Relaxed structures: P-3m1 Ag2BaS2(10-11) on Pnma CsPbBr3(010)

4 cells of Ag2BaS2(10-11) on 2 of CsPbBr3(010), with [1-210] along [100]; the film is strained by −2.4% and −3.2% in the plane and +2.2% along its normal. The learned potential PET-MAD placed the film on the substrate, for up to three pairs of terminations. DFT then relaxed up to 6 Å on each side of the interface, with the rest of the substrate held and the rest of the film rigid, and the same atoms of each slab alone.

The interface (56 Ag, 28 Ba, 48 Br, 16 Cs, 16 Pb and 56 S atoms), relaxed in r2SCAN+rVV10:
220
Lattice="0 8.429 0 -15.877 0 0 0 0 60.48" pbc="T T F"
Br -15.543 0.029 7.764
Br -7.605 0.029 7.764
Br -12.255 4.257 7.768
Br -4.316 4.257 7.768
Cs -7.968 3.66 8.051
Cs -0.029 3.66 8.051
Cs -11.866 7.874 8.051
Cs -3.928 7.874 8.051
Br -10.392 1.664 10.37
Br -2.453 1.664 10.37
Br -9.453 5.88 10.373
Br -1.514 5.88 10.373
Pb -11.917 4.213 10.691
Pb -3.979 4.213 10.691
Pb -15.866 8.424 10.687
Pb -7.927 8.424 10.687
Br -14.374 2.573 11.16
Br -6.435 2.573 11.16
Br -13.409 6.785 11.16
Br -5.47 6.785 11.16
Cs -12.086 0.582 13.722
Cs -4.148 0.582 13.722
Br -11.395 4.184 13.722
Br -3.457 4.184 13.722
Cs -15.698 4.796 13.722
Cs -7.76 4.796 13.722
Br -8.451 8.398 13.722
Br -0.513 8.398 13.722
Br -14.37 2.561 16.253
Br -6.432 2.561 16.253
Br -13.414 6.776 16.253
Br -5.476 6.776 16.253
Pb -7.939 0 16.662
Pb 0 0 16.662
Pb -11.908 4.215 16.662
Pb -3.969 4.215 16.662
Br -10.401 1.653 17.07
Br -2.463 1.653 17.07
Br -9.445 5.868 17.07
Br -1.507 5.868 17.07
Br -15.364 0.031 19.601
Br -7.426 0.031 19.601
Cs -8.117 3.633 19.601
Cs -0.179 3.633 19.601
Br -12.42 4.245 19.601
Br -4.482 4.245 19.601
Cs -11.729 7.847 19.601
Cs -3.791 7.847 19.601
Br -10.401 1.653 22.132
Br -2.463 1.653 22.132
Br -9.445 5.868 22.132
Br -1.507 5.868 22.132
Pb -7.939 0 22.54
Pb 0 0 22.54
Pb -11.908 4.215 22.54
Pb -3.969 4.215 22.54
Br -14.37 2.561 22.948
Br -6.432 2.561 22.948
Br -13.414 6.776 22.948
Br -5.476 6.776 22.948
Cs -11.859 0.426 25.358
Cs -4.178 0.688 25.423
Br -11.29 4.07 25.415
Cs -0.025 4.723 25.403
Cs -7.754 4.844 25.38
Br -3.632 4.24 25.515
Br -8.219 0.059 25.587
Br -0.533 8.358 25.613
Br -14.231 2.391 27.569
Br -13.574 6.538 27.61
Br -5.55 6.825 27.69
Br -6.618 2.714 28.086
Pb -12.024 4.109 28.346
Pb -15.658 0.016 28.421
Pb -4.259 4.443 28.432
Br -10.39 1.537 28.453
Br -9.466 5.918 28.489
Br -2.298 1.695 28.608
Br -1.592 5.915 28.632
Pb -7.874 8.406 28.737
Ag -6.096 3.527 30.943
Ag -13.897 1.603 31.145
S -12.603 3.73 31.17
S -4.654 5.604 31.234
Ag -13.951 5.824 31.222
Ba -2.467 7.81 31.273
S -12.623 7.911 31.294
S -4.678 1.496 31.397
Ag -5.83 7.755 31.389
Ba -2.379 3.553 31.454
Ba -10.483 1.598 31.647
Ba -10.417 5.834 31.582
S -8.262 7.952 31.879
S -0.326 1.452 32.046
S -8.341 3.677 32.095
S -0.377 5.721 32.149
Ag -6.966 1.607 32.925
Ag -14.979 3.619 32.91
Ag -6.989 5.665 32.889
Ag -14.97 7.838 32.963
Ag -4.264 1.511 33.924
Ag -4.27 5.721 33.856
Ag -12.276 7.885 33.882
Ag -12.279 3.69 33.971
S -3.029 3.626 34.721
S -10.971 5.786 34.725
S -3.044 7.821 34.702
S -10.982 1.559 34.752
Ba -0.877 1.502 35.114
Ba -8.791 3.659 35.142
Ba -0.875 5.742 35.142
Ba -8.772 7.875 35.088
S -14.492 3.613 35.434
S -6.544 5.751 35.416
S -6.573 1.529 35.467
S -14.487 7.834 35.479
Ag -13.186 1.507 36.18
Ag -5.248 3.615 36.18
Ag -13.186 5.722 36.18
Ag -5.248 7.829 36.18
Ag -10.534 1.581 37.451
Ag -2.595 3.688 37.451
Ag -10.534 5.795 37.451
Ag -2.595 7.902 37.451
S -1.286 1.565 38.207
S -9.225 3.672 38.207
S -1.286 5.779 38.207
S -9.225 7.886 38.207
Ba -7.039 1.542 38.52
Ba -14.977 3.649 38.52
Ba -7.039 5.756 38.52
Ba -14.977 7.864 38.52
S -12.79 1.517 38.831
S -4.851 3.624 38.831
S -12.79 5.731 38.831
S -4.851 7.838 38.831
Ag -3.541 1.507 39.594
Ag -11.48 3.615 39.594
Ag -3.541 5.722 39.594
Ag -11.48 7.829 39.594
Ag -0.889 1.581 40.865
Ag -8.827 3.688 40.865
Ag -0.889 5.795 40.865
Ag -8.827 7.902 40.865
S -7.518 1.565 41.621
S -15.457 3.672 41.621
S -7.518 5.779 41.621
S -15.457 7.886 41.621
Ba -13.27 1.542 41.935
Ba -5.332 3.649 41.935
Ba -13.27 5.756 41.935
Ba -5.332 7.864 41.935
S -3.144 1.517 42.245
S -11.083 3.624 42.245
S -3.144 5.731 42.245
S -11.083 7.838 42.245
Ag -9.773 1.507 43.008
Ag -1.834 3.615 43.008
Ag -9.773 5.722 43.008
Ag -1.834 7.829 43.008
Ag -7.12 1.581 44.279
Ag -15.059 3.688 44.279
Ag -7.12 5.795 44.279
Ag -15.059 7.902 44.279
S -13.75 1.565 45.035
S -5.811 3.672 45.035
S -13.75 5.779 45.035
S -5.811 7.886 45.035
Ba -3.625 1.542 45.349
Ba -11.564 3.649 45.349
Ba -3.625 5.756 45.349
Ba -11.564 7.864 45.349
S -9.376 1.517 45.659
S -1.438 3.624 45.659
S -9.376 5.731 45.659
S -1.438 7.838 45.659
Ag -0.128 1.507 46.422
Ag -8.066 3.615 46.422
Ag -0.128 5.722 46.422
Ag -8.066 7.829 46.422
Ag -13.352 1.581 47.693
Ag -5.414 3.688 47.693
Ag -13.352 5.795 47.693
Ag -5.414 7.902 47.693
S -4.114 1.567 48.402
S -12.052 3.674 48.402
S -4.114 5.782 48.402
S -12.052 7.889 48.402
Ba -9.803 1.556 48.739
Ba -1.864 3.663 48.739
Ba -9.803 5.77 48.739
Ba -1.864 7.877 48.739
S -15.565 1.555 49.173
S -7.627 3.662 49.173
S -15.565 5.769 49.173
S -7.627 7.877 49.173
Ag -6.367 1.559 50.049
Ag -14.305 3.667 50.049
Ag -6.367 5.774 50.049
Ag -14.305 7.881 50.049
Ag -3.6 1.557 50.894
Ag -11.539 3.664 50.894
Ag -3.6 5.771 50.894
Ag -11.539 7.879 50.894
S -10.3 1.556 51.812
S -2.361 3.664 51.812
S -10.3 5.771 51.812
S -2.361 7.878 51.812
Ba -0.248 1.554 52.336
Ba -8.186 3.661 52.336
Ba -0.248 5.769 52.336
Ba -8.186 7.876 52.336
Ag -12.706 1.555 52.448
Ag -4.768 3.662 52.448
Ag -12.706 5.77 52.448
Ag -4.768 7.877 52.448
S -6.056 1.555 52.679
S -13.994 3.662 52.679
S -6.056 5.769 52.679
S -13.994 7.876 52.679

The strained slab of P-3m1 Ag2BaS2(10-11) alone (56 Ag, 28 Ba and 56 S atoms), relaxed in r2SCAN+rVV10:
140
Lattice="0 8.429 0 -15.877 0 0 0 0 34.56" pbc="T T F"
S -4.615 1.533 6.563
S -12.557 3.64 6.571
S -4.618 5.747 6.568
S -12.553 7.855 6.562
Ag -13.826 1.53 6.796
Ag -5.888 3.638 6.793
Ag -13.827 5.751 6.79
Ag -5.888 7.856 6.795
Ba -10.424 1.534 6.912
Ba -2.485 3.641 6.915
Ba -10.424 5.747 6.916
Ba -2.485 7.854 6.913
S -0.371 1.533 7.398
S -8.309 3.641 7.397
S -0.371 5.747 7.397
S -8.31 7.854 7.398
Ag -7.092 1.534 8.295
Ag -15.023 3.642 8.293
Ag -7.086 5.748 8.294
Ag -15.03 7.854 8.296
Ag -4.352 1.537 9.167
Ag -12.286 3.644 9.176
Ag -4.347 5.753 9.172
Ag -12.288 7.861 9.167
S -11 1.538 10.054
S -3.062 3.645 10.054
S -11.001 5.754 10.054
S -3.062 7.861 10.054
Ba -0.882 1.536 10.479
Ba -8.821 3.644 10.479
Ba -0.883 5.75 10.479
Ba -8.821 7.858 10.479
S -6.56 1.523 10.798
S -14.5 3.631 10.799
S -6.56 5.737 10.799
S -14.498 7.845 10.798
Ag -13.204 1.511 11.529
Ag -5.266 3.618 11.529
Ag -13.204 5.726 11.529
Ag -5.266 7.833 11.529
Ag -10.552 1.584 12.8
Ag -2.614 3.692 12.8
Ag -10.552 5.799 12.8
Ag -2.614 7.906 12.8
S -1.304 1.569 13.556
S -9.243 3.676 13.556
S -1.304 5.783 13.556
S -9.243 7.89 13.556
Ba -7.057 1.546 13.87
Ba -14.995 3.653 13.87
Ba -7.057 5.76 13.87
Ba -14.995 7.867 13.87
S -12.808 1.52 14.18
S -4.87 3.628 14.18
S -12.808 5.735 14.18
S -4.87 7.842 14.18
Ag -3.559 1.511 14.943
Ag -11.498 3.618 14.943
Ag -3.559 5.726 14.943
Ag -11.498 7.833 14.943
Ag -0.907 1.584 16.214
Ag -8.845 3.692 16.214
Ag -0.907 5.799 16.214
Ag -8.845 7.906 16.214
S -7.536 1.569 16.971
S -15.475 3.676 16.971
S -7.536 5.783 16.971
S -15.475 7.89 16.971
Ba -13.289 1.546 17.284
Ba -5.35 3.653 17.284
Ba -13.289 5.76 17.284
Ba -5.35 7.867 17.284
S -3.163 1.52 17.594
S -11.101 3.628 17.594
S -3.163 5.735 17.594
S -11.101 7.842 17.594
Ag -9.791 1.511 18.357
Ag -1.853 3.618 18.357
Ag -9.791 5.726 18.357
Ag -1.853 7.833 18.357
Ag -7.139 1.584 19.628
Ag -15.077 3.692 19.628
Ag -7.139 5.799 19.628
Ag -15.077 7.906 19.628
S -13.768 1.569 20.385
S -5.83 3.676 20.385
S -13.768 5.783 20.385
S -5.83 7.89 20.385
Ba -3.643 1.546 20.698
Ba -11.582 3.653 20.698
Ba -3.643 5.76 20.698
Ba -11.582 7.867 20.698
S -9.395 1.52 21.008
S -1.456 3.628 21.008
S -9.395 5.735 21.008
S -1.456 7.842 21.008
Ag -0.146 1.511 21.771
Ag -8.084 3.618 21.771
Ag -0.146 5.726 21.771
Ag -8.084 7.833 21.771
Ag -13.37 1.584 23.042
Ag -5.432 3.692 23.042
Ag -13.37 5.799 23.042
Ag -5.432 7.906 23.042
S -4.132 1.571 23.751
S -12.071 3.678 23.751
S -4.132 5.785 23.751
S -12.071 7.893 23.751
Ba -9.821 1.56 24.088
Ba -1.883 3.667 24.088
Ba -9.821 5.774 24.088
Ba -1.883 7.881 24.088
S -15.583 1.559 24.522
S -7.645 3.666 24.522
S -15.583 5.773 24.522
S -7.645 7.88 24.522
Ag -6.385 1.563 25.398
Ag -14.323 3.67 25.398
Ag -6.385 5.777 25.398
Ag -14.323 7.885 25.398
Ag -3.618 1.561 26.243
Ag -11.557 3.668 26.243
Ag -3.618 5.775 26.243
Ag -11.557 7.883 26.243
S -10.318 1.56 27.162
S -2.38 3.668 27.162
S -10.318 5.775 27.162
S -2.38 7.882 27.162
Ba -0.266 1.558 27.685
Ba -8.204 3.665 27.685
Ba -0.266 5.772 27.685
Ba -8.204 7.88 27.685
Ag -12.724 1.559 27.797
Ag -4.786 3.666 27.797
Ag -12.724 5.773 27.797
Ag -4.786 7.881 27.797
S -6.074 1.558 28.028
S -14.013 3.666 28.028
S -6.074 5.773 28.028
S -14.013 7.88 28.028

The interface (56 Ag, 28 Ba, 48 Br, 16 Cs, 16 Pb and 56 S atoms), relaxed in r2SCAN+rVV10:
220
Lattice="0 8.429 0 -15.877 0 0 0 0 60.48" pbc="T T F"
Br -14.372 2.503 7.732
Br -6.433 2.503 7.732
Br -13.4 6.724 7.732
Br -5.462 6.724 7.732
Pb -11.95 4.142 7.954
Pb -4.011 4.142 7.954
Pb -15.833 8.354 7.954
Pb -7.895 8.354 7.954
Br -10.271 1.722 8.513
Br -2.333 1.722 8.513
Br -9.568 5.936 8.52
Br -1.63 5.936 8.52
Br -15.362 0.004 10.78
Br -7.423 0.004 10.78
Cs -8.109 3.653 10.831
Cs -0.171 3.653 10.831
Br -12.42 4.221 10.784
Br -4.482 4.221 10.784
Cs -11.724 7.87 10.829
Cs -3.786 7.87 10.829
Br -10.401 1.653 13.377
Br -2.463 1.653 13.377
Br -9.445 5.868 13.377
Br -1.507 5.868 13.377
Pb -7.939 0 13.785
Pb 0 0 13.785
Pb -11.908 4.215 13.785
Pb -3.969 4.215 13.785
Br -14.37 2.561 14.193
Br -6.432 2.561 14.193
Br -13.414 6.776 14.193
Br -5.476 6.776 14.193
Cs -12.086 0.582 16.724
Cs -4.148 0.582 16.724
Br -11.395 4.184 16.724
Br -3.457 4.184 16.724
Cs -15.698 4.796 16.724
Cs -7.76 4.796 16.724
Br -8.451 8.398 16.724
Br -0.513 8.398 16.724
Br -14.37 2.561 19.255
Br -6.432 2.561 19.255
Br -13.414 6.776 19.255
Br -5.476 6.776 19.255
Pb -7.939 0 19.663
Pb 0 0 19.663
Pb -11.908 4.215 19.663
Pb -3.969 4.215 19.663
Br -10.401 1.653 20.072
Br -2.463 1.653 20.072
Br -9.445 5.868 20.072
Br -1.507 5.868 20.072
Br -15.364 0.031 22.603
Br -7.426 0.031 22.603
Cs -8.117 3.633 22.603
Cs -0.179 3.633 22.603
Br -12.42 4.245 22.603
Br -4.482 4.245 22.603
Cs -11.729 7.847 22.603
Cs -3.791 7.847 22.603
Br -2.475 1.687 24.936
Br -1.579 5.961 24.897
Br -10.384 1.692 24.975
Br -9.506 5.98 25.019
Pb -11.838 4.258 25.51
Pb -3.848 4.26 25.535
Pb -0.134 0.025 25.604
Pb -8.013 0.057 25.593
Br -13.511 6.737 25.834
Br -6.546 2.734 25.871
Br -5.553 6.684 25.914
Br -14.397 2.575 25.986
Cs -4.487 0.828 27.946
Cs -12.116 0.662 28.007
Br -2.468 3.909 28.345
Br -10.927 4.111 28.345
Br -1.102 8.097 28.487
Br -8.602 8.36 28.535
Cs -14.854 4.922 28.675
Cs -7.329 4.91 28.692
Ba -2.417 6.077 31.021
Ba -2.396 1.911 31.224
S -4.702 3.984 31.215
S -12.629 6.121 31.238
S -4.594 8.196 31.169
S -12.62 1.862 31.261
Ba -10.391 8.187 31.543
Ag -5.864 1.836 31.61
Ba -10.459 3.988 31.573
Ag -13.909 8.202 31.605
Ag -5.744 6.136 31.891
Ag -13.734 3.98 31.952
S -8.332 1.9 32.112
S -0.395 4.011 32.053
S -8.292 6.072 32.093
S -0.486 8.188 32.163
Ag -15.204 1.853 33.035
Ag -7.139 3.961 33.05
Ag -15.205 6.121 33.046
Ag -7.204 8.229 33.038
Ag -4.366 4.016 33.772
Ag -4.389 8.197 33.77
Ag -12.426 1.872 33.886
Ag -12.43 6.106 33.867
S -3.207 1.89 34.695
S -11.125 3.996 34.742
S -3.207 6.101 34.746
S -11.108 8.2 34.725
Ba -8.942 1.886 35.192
Ba -1.053 3.994 35.15
Ba -8.929 6.089 35.182
Ba -1.071 8.204 35.187
S -14.634 1.867 35.506
S -6.681 3.97 35.53
S -14.632 6.083 35.512
S -6.672 8.191 35.504
Ag -5.383 1.853 36.224
Ag -13.322 3.961 36.224
Ag -5.383 6.068 36.224
Ag -13.322 8.175 36.224
Ag -2.731 1.927 37.495
Ag -10.669 4.034 37.495
Ag -2.731 6.141 37.495
Ag -10.669 8.248 37.495
S -9.36 1.911 38.251
S -1.422 4.018 38.251
S -9.36 6.125 38.251
S -1.422 8.232 38.251
Ba -15.112 1.888 38.565
Ba -7.174 3.995 38.565
Ba -15.112 6.102 38.565
Ba -7.174 8.21 38.565
S -4.987 1.863 38.875
S -12.925 3.97 38.875
S -4.987 6.077 38.875
S -12.925 8.184 38.875
Ag -11.615 1.853 39.638
Ag -3.676 3.961 39.638
Ag -11.615 6.068 39.638
Ag -3.676 8.175 39.638
Ag -8.962 1.927 40.909
Ag -1.024 4.034 40.909
Ag -8.962 6.141 40.909
Ag -1.024 8.248 40.909
S -15.592 1.911 41.665
S -7.653 4.018 41.665
S -15.592 6.125 41.665
S -7.653 8.232 41.665
Ba -5.467 1.888 41.979
Ba -13.406 3.995 41.979
Ba -5.467 6.102 41.979
Ba -13.406 8.21 41.979
S -11.218 1.863 42.289
S -3.28 3.97 42.289
S -11.218 6.077 42.289
S -3.28 8.184 42.289
Ag -1.97 1.853 43.052
Ag -9.908 3.961 43.052
Ag -1.97 6.068 43.052
Ag -9.908 8.175 43.052
Ag -15.194 1.927 44.323
Ag -7.256 4.034 44.323
Ag -15.194 6.141 44.323
Ag -7.256 8.248 44.323
S -5.947 1.911 45.079
S -13.885 4.018 45.079
S -5.947 6.125 45.079
S -13.885 8.232 45.079
Ba -11.699 1.888 45.393
Ba -3.76 3.995 45.393
Ba -11.699 6.102 45.393
Ba -3.76 8.21 45.393
S -1.573 1.863 45.703
S -9.512 3.97 45.703
S -1.573 6.077 45.703
S -9.512 8.184 45.703
Ag -8.201 1.853 46.466
Ag -0.263 3.961 46.466
Ag -8.201 6.068 46.466
Ag -0.263 8.175 46.466
Ag -5.549 1.927 47.737
Ag -13.488 4.034 47.737
Ag -5.549 6.141 47.737
Ag -13.488 8.248 47.737
S -12.188 1.913 48.446
S -4.249 4.02 48.446
S -12.188 6.128 48.446
S -4.249 8.235 48.446
Ba -2 1.902 48.783
Ba -9.938 4.009 48.783
Ba -2 6.116 48.783
Ba -9.938 8.223 48.783
S -7.762 1.901 49.217
S -15.7 4.008 49.217
S -7.762 6.115 49.217
S -15.7 8.223 49.217
Ag -14.441 1.905 50.093
Ag -6.502 4.012 50.093
Ag -14.441 6.12 50.093
Ag -6.502 8.227 50.093
Ag -11.674 1.903 50.938
Ag -3.736 4.01 50.938
Ag -11.674 6.117 50.938
Ag -3.736 8.225 50.938
S -2.497 1.902 51.856
S -10.435 4.01 51.856
S -2.497 6.117 51.856
S -10.435 8.224 51.856
Ba -8.322 1.9 52.38
Ba -0.383 4.007 52.38
Ba -8.322 6.114 52.38
Ba -0.383 8.222 52.38
Ag -4.903 1.901 52.492
Ag -12.842 4.008 52.492
Ag -4.903 6.115 52.492
Ag -12.842 8.223 52.492
S -14.13 1.901 52.723
S -6.191 4.008 52.723
S -14.13 6.115 52.723
S -6.191 8.222 52.723
